Relaxed structures from a DFT study of an O vacancy in a stack of amorphous HfO2 between W(110) electrodes with 6.2 more O per nm²

They can include metastable forms and reference structures, such as a clean host or a free molecule. Learned potentials proposed many of the starting structures, and made any amorphous part.

A periodic cell (Hf52O117W80), relaxed in r2SCAN:
249
Lattice="10.3903 0 0 -0.9665 10.9352 0 -1.0394 0.0606 28.8357" pbc="T T T"
W 0.119 2.037 0.048
W 7.883 2.569 0.033
W 5.163 3.379 0.01
W 7.687 5.377 0.011
W 7.133 10.824 0.033
W 2.527 4.06 0.067
W -0.106 4.814 0.342
W 3.26 10.586 2.144
W 1.573 0.322 2.189
W 9.32 0.997 2.237
W 6.642 1.68 2.233
W 3.995 2.366 2.176
W 6.434 4.404 2.227
W 3.769 5.096 2.231
W 8.811 6.511 2.239
W 6.181 7.149 2.179
W 3.531 7.857 2.18
W 0.858 8.533 2.154
W 8.591 9.196 2.179
W 5.938 9.878 2.162
W 1.358 3.021 2.259
W 9.065 3.713 2.292
W 1.12 5.82 2.283
W 5.427 0.679 4.434
W 4.964 6.153 4.442
W 7.389 8.196 4.45
W 4.71 8.891 4.419
W 2.058 9.562 4.446
W -0.597 10.242 4.45
W 2.773 1.344 4.469
W 0.123 2.037 4.497
W 7.856 2.72 4.48
W 5.191 3.409 4.465
W 2.541 4.087 4.473
W -0.126 4.768 4.482
W 7.607 5.456 4.472
W 2.311 6.835 4.467
W -0.362 7.514 4.469
W 7.138 10.92 4.46
W 1.589 0.313 6.741
W 9.331 0.994 6.725
W 6.655 1.686 6.662
W 3.964 2.382 6.701
W 6.411 4.412 6.706
W 3.769 5.091 6.704
W 1.052 5.784 6.676
W 6.174 7.158 6.678
W 3.529 7.863 6.659
W 0.834 8.561 6.67
W 8.582 9.197 6.721
W 5.939 9.87 6.655
W 3.257 10.577 6.711
W 1.317 3.049 6.768
W 9.065 3.756 6.767
W 8.823 6.468 6.769
W 2.232 6.853 8.624
W 5.51 0.703 8.719
W 7.915 2.707 8.889
W 5.293 3.275 8.929
W 2.543 4.143 8.89
W 4.984 6.132 8.866
W -0.265 7.374 8.928
W 7.368 8.154 8.942
W 4.792 8.759 8.918
W -0.549 10.159 8.947
W 7.169 10.948 8.863
W 0.328 1.977 9.024
W 7.553 5.457 9.044
W 2.076 9.641 9.002
W 2.86 1.408 9.083
W -0.052 4.664 9.234
O 3.267 5.847 10.143
O 5.399 10.389 10.184
O 3.591 3.169 10.349
O 7.999 9.689 10.261
O 8.304 4.087 10.398
O 5.743 4.809 10.435
O 8.288 1.368 10.51
O 7.926 6.896 10.523
O 3.391 8.724 10.524
O 0.325 3.195 10.744
O 3.21 0.217 10.819
O 0.099 6.265 10.795
Hf 1.763 7.594 11.395
Hf 6.811 2.849 11.549
Hf 4.074 4.896 11.849
O 0.021 8.62 11.786
Hf 0.511 10.592 11.845
Hf 3.896 10.406 11.867
Hf 6.988 10.619 11.895
O 6.242 0.995 12.12
Hf 9.079 7.193 12.191
O 9.917 0.249 12.402
Hf -0.035 2.415 12.545
O 5.466 9.225 12.491
O 2.593 6.225 12.609
O 2.347 9.201 12.727
O 1.796 1.506 12.845
O 8.309 2.576 12.874
O 5.483 3.627 12.867
O 7.932 8.854 12.889
O 2.982 3.852 13.225
O 5.157 6.12 13.179
O 0.071 6.504 13.562
O 4.24 0.351 13.747
O 7.833 6.418 13.683
O 0.003 4.032 13.772
Hf 6.191 7.817 13.756
O 0.28 9.882 14.082
O 7.775 0.132 14.18
Hf 3.225 2.072 14.244
Hf 1.691 5.216 14.172
Hf 8.751 10.198 14.516
O -0.359 1.439 14.555
Hf 5.456 4.731 14.716
Hf 2.19 9.756 14.708
Hf 8.083 2.17 14.887
O 7.35 4.076 14.906
O 4.568 8.665 14.938
Hf 9.166 5.504 14.952
O 7.198 8.84 15.293
O 4.696 2.941 15.494
O 1.968 3.214 15.518
O 3.505 5.481 15.477
O 2.342 0.714 15.65
O 5.857 6.587 15.802
O 2.195 7.978 15.781
Hf 5.587 10.234 15.827
O 0.679 5.559 15.924
O -1.039 7.529 15.989
O 6.73 1.331 16.172
Hf 0.597 1.832 16.359
O 9.259 2.978 16.358
O 3.529 10.422 16.402
O -1.535 10.849 16.471
Hf 3.959 7.322 16.588
O 8.249 5.509 16.848
Hf 7.484 7.462 16.928
Hf 2.788 4.275 17.225
Hf 0.687 7.348 17.162
Hf 5.466 2.373 17.432
O 6.19 9.215 17.442
O 0.66 9.48 17.354
Hf 2.988 0.041 17.628
O 4.873 4.396 17.68
O 2.606 6.269 17.691
O 0.86 3.36 17.789
O 3.474 2.08 17.918
Hf 9.242 4.193 18.056
O 7.303 3.209 18.16
O 1.084 0.939 18.288
O 0.004 5.791 18.446
Hf -1.113 10.173 18.441
O 8.668 8.189 18.534
O 5.813 0.601 18.617
O 4.089 8.423 18.573
O 6.518 6.738 18.692
O 8.444 0.054 19.027
O 1.241 7.795 19.166
O 2.473 4.296 19.296
Hf 6.153 4.796 19.313
Hf 5.735 9.742 19.404
O 2.307 10.664 19.548
Hf 7.719 1.876 19.727
Hf 1.423 2.571 19.725
O -0.789 2.658 19.689
O 8.155 5.101 19.714
O 5.619 2.781 19.795
Hf 1.269 5.81 20.014
Hf 2.751 8.549 20.116
Hf 8.071 7.104 20.193
O -0.609 9.913 20.346
Hf 4.669 1.092 20.401
O 6.643 8.544 20.82
O 3.066 2.218 20.934
O 4.196 9.881 20.866
O 6.86 0.603 20.983
O 2.833 6.637 21.034
O -0.408 6.77 21.009
O 0.803 4.092 21.163
O 5.892 5.27 21.189
O 0.811 1.446 21.593
O 7.756 2.926 21.618
O 1.786 9.202 21.846
Hf 0.094 10.266 22.082
Hf -0.63 2.999 22.195
O 7.733 6.903 22.426
O 4.839 1.122 22.472
O 4.098 8.106 22.811
Hf 6.89 1.358 22.942
Hf 2.42 2.293 22.939
Hf 6.964 4.892 22.874
Hf 6.097 8.147 22.913
Hf 3.459 10.052 22.888
O 9.104 4.792 23.035
Hf 3.299 6.183 23.028
Hf -0.583 6.752 23.013
O 2.629 0.239 23.245
O 8.914 1.302 23.22
O -0.92 8.903 23.185
O 5.698 10.148 23.337
O 3.008 4.207 23.439
O 1.387 6.725 23.5
O 5.397 6.146 23.568
O 6.276 3.2 23.689
O 0.596 2.644 23.851
O 3.625 10.167 24.916
O 0.788 0.125 24.987
O 3.006 2.078 24.98
O 6.197 8.184 24.994
O 6.761 1.178 25.114
Hf -0.763 1.421 25.133
O 7.234 5.304 25.143
O -0.868 7.024 25.069
O 3.329 6.374 25.206
O 1.08 8.977 25.186
O 7.816 10.452 25.249
Hf -0.992 9.165 25.302
Hf 1.82 10.975 25.393
O 8.684 3.164 25.478
Hf 2.795 4.033 25.635
O 0.942 4.965 25.564
O 4.81 4.338 25.73
Hf 1.416 7.02 25.726
Hf 5.767 10.143 25.651
Hf 6.503 3.15 25.759
Hf 5.459 6.338 25.816
Hf -1.209 5.086 26.196
O 0.056 6.655 27.289
O 2.818 0.194 27.393
O -0.059 1.043 27.351
O 7.278 4.121 27.387
O 4.763 7.653 27.356
O -0.644 9.14 27.382
O 4.585 10.429 27.422
O 5.252 2.322 27.468
O 2.463 3.008 27.451
O 2.119 8.265 27.458
O 7.003 9.673 27.476
O -0.293 3.808 27.651
W 1.723 1.34 28.739
W 6.472 8.026 28.732
W 3.739 8.827 28.723
W 1.085 9.541 28.747
W -1.643 10.35 28.735
W 4.455 0.646 28.762
W 4.117 6.078 28.821
W 1.46 6.755 28.83
W -1.252 7.514 28.753

A periodic cell (Hf52O117W80), relaxed in r2SCAN:
249
Lattice="10.3903 0 0 -0.9665 10.9352 0 -1.0394 0.0606 28.8357" pbc="T T T"
W 0.158 1.992 0.013
W 7.924 2.526 0.01
W 2.573 4.021 0.036
W 7.177 10.779 0.004
W -0.067 4.767 0.302
W 1.618 0.272 2.148
W 4.045 2.318 2.142
W 0.9 8.482 2.116
W 8.634 9.144 2.144
W 5.981 9.828 2.13
W 3.308 10.532 2.107
W 9.362 0.943 2.201
W 6.688 1.628 2.201
W 1.403 2.972 2.218
W 6.478 4.357 2.201
W 3.817 5.05 2.201
W 1.164 5.773 2.242
W 8.852 6.462 2.209
W 6.224 7.103 2.152
W 3.578 7.808 2.151
W 9.108 3.665 2.255
W 5.476 0.619 4.402
W 2.828 1.28 4.404
W 0.163 1.981 4.443
W 7.895 2.659 4.446
W 5.242 3.354 4.431
W 2.589 4.038 4.427
W -0.081 4.717 4.434
W 7.653 5.401 4.446
W 5.014 6.096 4.426
W 2.359 6.79 4.426
W -0.319 7.459 4.428
W 7.423 8.138 4.417
W 4.757 8.832 4.398
W 2.103 9.505 4.402
W -0.558 10.182 4.402
W 7.179 10.86 4.429
W 6.707 1.631 6.644
W 4.02 2.325 6.638
W 1.401 2.975 6.634
W 1.123 5.745 6.632
W 3.579 7.797 6.641
W 0.884 8.501 6.623
W 1.627 0.263 6.662
W 9.364 0.935 6.677
W 9.105 3.691 6.699
W 6.461 4.348 6.702
W 3.828 5.039 6.666
W 8.841 6.421 6.714
W 6.224 7.09 6.685
W 8.614 9.124 6.677
W 5.981 9.802 6.651
W 3.302 10.514 6.662
W 2.301 6.798 8.638
W 5.527 0.623 8.694
W 2.553 4.057 8.831
W -0.018 4.613 8.764
W -0.581 10.039 8.815
W 2.917 1.33 8.943
W 0.317 1.939 8.899
W 7.948 2.652 8.931
W 5.332 3.22 8.897
W 5.029 6.048 8.882
W -0.179 7.319 8.933
W 4.819 8.685 8.929
W 2.106 9.569 8.902
W 7.189 10.887 8.864
W 7.405 8.07 8.979
W 7.654 5.405 9.09
O 3.296 5.668 10.078
O 5.395 10.338 10.145
O 3.571 2.984 10.196
O 8.001 9.644 10.292
O 8.168 1.296 10.505
O 8.244 3.99 10.509
O 5.639 4.633 10.527
O 3.321 8.777 10.526
O 7.834 6.849 10.613
O 3.142 0.225 10.849
O 0.366 2.08 10.889
O 0.057 6.676 10.865
Hf 1.179 0.096 11.417
Hf 1.687 7.816 11.498
Hf 6.711 2.903 11.59
Hf 4.034 4.96 11.928
O 0.026 9.035 11.86
Hf 6.889 10.666 11.923
Hf 3.779 10.42 11.965
O 6.124 1.012 12.082
Hf 9.06 7.449 12.199
O 9.764 0.285 12.545
O 2.526 6.293 12.536
O 5.389 9.259 12.512
Hf -0.146 2.446 12.754
O 8.194 2.59 12.943
O 7.827 8.962 12.932
O 2.493 9.09 12.938
O 1.696 1.47 12.994
O 5.343 3.608 12.978
O 2.818 3.902 13.178
O 5.107 6.146 13.228
O 0.047 6.697 13.538
O 7.805 6.535 13.658
O 4.158 0.419 13.784
O -0.104 4.205 13.766
Hf 6.134 7.878 13.799
Hf 1.62 5.334 14.151
O 7.64 0.202 14.264
Hf 3.144 2.131 14.256
O 0.182 9.739 14.444
Hf 8.704 10.249 14.547
O -0.439 1.522 14.618
Hf 5.397 4.775 14.797
Hf 2.104 9.797 14.772
O 7.29 4.145 14.938
Hf 9.103 5.643 14.944
Hf 7.979 2.224 14.973
O 4.557 8.697 15.034
O 7.155 8.891 15.328
O 1.862 3.292 15.512
O 3.433 5.543 15.482
O 4.557 3.039 15.614
O 2.29 0.815 15.722
O 5.815 6.62 15.85
O 0.61 5.667 15.9
O 2.164 8.029 15.871
Hf 5.536 10.289 15.889
O -1.118 7.573 16.008
O 6.63 1.409 16.241
Hf 0.543 1.891 16.419
O 9.186 3 16.435
O 3.479 10.479 16.45
O 8.772 10.946 16.524
Hf 3.904 7.356 16.646
O 8.203 5.552 16.867
Hf 7.43 7.514 16.96
Hf 2.78 4.286 17.199
Hf 0.612 7.412 17.17
O 0.609 9.547 17.4
Hf 5.41 2.437 17.514
O 6.205 9.28 17.498
Hf 2.942 0.094 17.656
O 4.858 4.479 17.717
O 2.53 6.259 17.737
O 0.827 3.434 17.822
O 3.42 2.128 17.997
Hf 9.194 4.257 18.081
O 7.269 3.278 18.212
O 1.041 0.995 18.334
Hf -1.145 10.228 18.446
O -0.063 5.863 18.463
O 8.68 8.233 18.517
O 5.792 0.63 18.65
O 4.077 8.426 18.567
O 6.516 6.796 18.753
O 8.425 0.11 19.078
O 1.232 7.843 19.157
O 2.516 4.305 19.296
Hf 6.115 4.863 19.362
Hf 5.752 9.788 19.444
O 2.289 10.696 19.581
Hf 7.698 1.926 19.745
Hf 1.447 2.607 19.732
O -0.808 2.698 19.753
O 5.585 2.814 19.807
O 8.119 5.149 19.789
Hf 1.322 5.833 19.937
Hf 2.739 8.582 20.105
Hf 8.134 7.164 20.191
Hf 4.661 1.111 20.425
O -0.652 9.9 20.362
O 6.687 8.588 20.846
O 4.199 9.887 20.878
O 6.838 0.639 20.997
O 3.083 2.26 20.957
O 2.848 6.665 21.011
O -0.362 6.799 21.001
O 0.819 4.134 21.139
O 5.776 5.243 21.245
O 0.835 1.452 21.576
O 7.731 2.969 21.637
O 1.788 9.191 21.855
Hf -0.621 3.012 22.14
Hf 0.095 10.262 22.071
O 7.748 6.882 22.403
O 4.838 1.122 22.497
Hf 6.977 4.878 22.846
O 4.126 8.096 22.816
Hf 6.886 1.369 22.948
Hf 2.432 2.286 22.934
Hf 6.125 8.144 22.902
Hf 3.468 10.038 22.885
O 9.13 4.786 23.026
Hf 3.337 6.165 22.983
Hf -0.547 6.731 22.986
O 2.642 0.233 23.232
O 8.922 1.301 23.171
O -0.91 8.885 23.174
O 5.712 10.146 23.336
O 3.033 4.198 23.439
O 1.426 6.709 23.481
O 5.426 6.144 23.583
O 6.272 3.204 23.7
O 0.6 2.637 23.82
O 3.643 10.164 24.912
O 0.803 0.108 24.953
O 3.016 2.069 24.976
O 6.244 8.178 24.982
O 6.798 1.175 25.108
Hf -0.745 1.412 25.068
O 7.266 5.285 25.136
O -0.833 7.006 25.051
O 3.356 6.352 25.186
O 1.102 8.966 25.165
O 7.839 10.443 25.218
Hf -0.973 9.148 25.272
Hf 1.834 10.968 25.37
O 8.713 3.147 25.457
O 0.967 4.946 25.534
Hf 2.827 4.029 25.613
Hf 5.796 10.131 25.619
Hf 6.534 3.143 25.75
O 4.838 4.328 25.742
Hf 1.448 7.008 25.685
Hf 5.493 6.324 25.778
Hf -1.159 5.062 26.152
O -0.009 0.995 27.335
O 0.099 6.614 27.265
O 4.802 7.611 27.336
O 2.86 0.151 27.372
O 5.299 2.286 27.443
O 2.512 2.978 27.431
O 7.33 4.091 27.382
O 2.161 8.225 27.425
O -0.604 9.092 27.356
O 7.047 9.635 27.445
O 4.627 10.389 27.4
O -0.245 3.768 27.619
W 4.493 0.602 28.735
W 1.76 1.293 28.712
W -1.213 7.466 28.718
W 6.515 7.986 28.7
W 3.78 8.789 28.694
W 1.128 9.498 28.716
W -1.611 10.299 28.701
W 4.171 3.4 28.819
W 6.684 5.398 28.831
W 4.159 6.039 28.799
W 1.504 6.711 28.797
